Relaxed structures: Fm-3m CaF2(110) on I-42d CuGaSe2(110)

2 cells of CaF2(110) on 1 of CuGaSe2(110), with [1-12] along [1-11]; the film is strained by +3.1% and +1.7% in the plane and −2.3% along its normal. The learned potential PET-MAD placed the film on the substrate, for up to three pairs of terminations. DFT then relaxed up to 6 Å on each side of the interface, with the rest of the substrate held and the rest of the film rigid, and the same atoms of each slab alone.

The interface (20 Ca, 12 Cu, 40 F, 12 Ga and 24 Se atoms), relaxed in r2SCAN+rVV10:
108
Lattice="6.7912 0 0 -2.1829 6.4309 0 0 0 56" pbc="T T F"
Se 3.39 2.473 7.293
Se -1.146 5.7 7.635
Ga 3.076 0.388 8.214
Cu 5.298 3.41 8.239
Cu 2.5 3.028 9.435
Ga 6.724 0.004 9.633
Se 0.098 2.423 9.648
Se 2.306 5.522 9.643
Se 3.437 2.401 11.579
Ga -1.067 3.226 11.603
Se -1.071 5.647 11.623
Cu 1.205 6.423 11.589
Cu 0 0 13.582
Se 0.021 2.399 13.597
Ga 2.304 3.215 13.582
Se 2.343 5.639 13.567
Se -1.07 5.615 15.545
Ga 3.396 0 15.56
Se 3.435 2.424 15.575
Cu -1.091 3.215 15.56
Ga 0 0 17.538
Se 0.039 2.424 17.522
Cu 2.304 3.215 17.538
Se 2.326 5.615 17.553
Cu 3.396 0 19.516
Se 3.417 2.399 19.5
Ga -1.091 3.215 19.516
Se -1.052 5.639 19.531
Cu 0 0 21.494
Se 0.021 2.399 21.509
Ga 2.304 3.215 21.494
Se 2.343 5.639 21.478
Ga 3.396 0 23.471
Se 3.435 2.424 23.487
Cu -1.091 3.215 23.471
Se -1.07 5.615 23.456
Se 0.015 2.417 25.43
Cu 2.285 3.208 25.45
Ga -2.177 6.426 25.445
Se 2.335 5.61 25.47
Se 3.343 2.379 27.444
Ga 5.619 3.198 27.396
Se -0.951 5.616 27.388
Cu 1.368 6.407 27.521
Cu 6.483 0.087 28.857
Ga 2.104 3.347 29.306
Se -0.109 2.382 29.405
Se 2.297 5.659 29.584
F 2.816 2.603 30.898
Ca 2.814 0.281 31.815
Ca 5.208 3.64 31.815
F -1.579 5.978 31.797
F 0.54 4.402 31.895
F 4.774 1.434 32.081
Ca 6.155 0.417 33.539
F 1.753 1.308 33.547
F 3.887 4.287 33.524
F -0.516 2.802 33.712
Ca 1.649 3.636 33.687
F 1.754 5.96 33.7
F -1.692 6.029 35.418
Ca 2.775 0.422 35.502
F 5.017 1.225 35.5
F 2.803 2.818 35.534
Ca 5.057 3.609 35.503
F 0.516 4.456 35.536
Ca 6.153 0.412 37.372
F 1.622 1.227 37.371
F -0.591 2.813 37.372
Ca 1.666 3.627 37.372
F 3.926 4.443 37.371
F 1.713 6.029 37.372
Ca 2.758 0.412 39.247
F 5.017 1.227 39.246
F 2.804 2.813 39.247
Ca 5.062 3.627 39.247
F 0.53 4.443 39.246
F -1.683 6.029 39.247
Ca 6.153 0.412 41.123
F 1.622 1.227 41.121
F -0.591 2.813 41.122
Ca 1.666 3.627 41.123
F 3.926 4.443 41.121
F 1.713 6.029 41.122
Ca 2.758 0.412 42.998
F 5.017 1.227 42.997
F 2.804 2.813 42.997
Ca 5.062 3.627 42.998
F 0.53 4.443 42.997
F -1.683 6.029 42.997
Ca 6.155 0.412 44.843
Ca 1.668 3.627 44.843
F 1.627 1.225 44.884
F -0.59 2.814 44.883
F 3.931 4.441 44.884
F 1.715 6.03 44.883
F 5.012 1.231 46.725
F 2.814 2.808 46.723
F 0.525 4.447 46.725
F -1.673 6.024 46.723
Ca 2.76 0.41 46.834
Ca 5.064 3.625 46.834
Ca 6.158 0.41 48.455
Ca 1.671 3.626 48.455
F 1.565 1.271 48.633
F -0.519 2.765 48.633
F 3.869 4.487 48.633
F 1.786 5.981 48.633

The strained slab of Fm-3m CaF2(110) alone (20 Ca and 40 F atoms), relaxed in r2SCAN+rVV10:
60
Lattice="6.7912 0 0 -2.1829 6.4309 0 0 0 30.24" pbc="T T F"
F 4.963 1.267 6.687
F 2.872 2.766 6.688
F 0.476 4.482 6.687
F -1.615 5.981 6.688
Ca 2.764 0.409 6.846
Ca 5.068 3.624 6.846
Ca 6.159 0.409 8.478
Ca 1.672 3.625 8.478
F 1.621 1.228 8.581
F -0.581 2.806 8.582
F 3.925 4.444 8.581
F 1.723 6.022 8.582
F 5.022 1.224 10.425
F 2.806 2.812 10.425
F 0.535 4.439 10.425
F -1.681 6.027 10.425
Ca 2.761 0.409 10.461
Ca 5.066 3.625 10.461
Ca 6.155 0.41 12.308
F 1.624 1.225 12.306
F -0.589 2.811 12.307
Ca 1.668 3.625 12.308
F 3.928 4.441 12.306
F 1.715 6.027 12.307
Ca 2.76 0.41 14.183
F 5.019 1.225 14.182
F 2.806 2.811 14.182
Ca 5.064 3.625 14.183
F 0.532 4.441 14.182
F -1.681 6.027 14.182
Ca 6.155 0.41 16.058
F 1.624 1.225 16.057
F -0.589 2.811 16.058
Ca 1.668 3.625 16.058
F 3.928 4.441 16.057
F 1.715 6.027 16.058
Ca 2.76 0.41 17.933
F 5.019 1.225 17.932
F 2.806 2.811 17.933
Ca 5.064 3.625 17.933
F 0.532 4.441 17.932
F -1.681 6.027 17.933
Ca 6.157 0.41 19.778
F 1.629 1.223 19.82
F -0.587 2.813 19.819
Ca 1.67 3.625 19.778
F 3.933 4.439 19.82
F 1.717 6.028 19.819
F 5.014 1.229 21.661
F 2.816 2.806 21.658
F 0.527 4.445 21.661
F -1.671 6.021 21.658
Ca 2.762 0.408 21.769
Ca 5.066 3.623 21.769
Ca 6.16 0.408 23.39
Ca 1.673 3.623 23.39
F 1.567 1.269 23.569
F -0.517 2.763 23.568
F 3.871 4.485 23.569
F 1.788 5.979 23.568
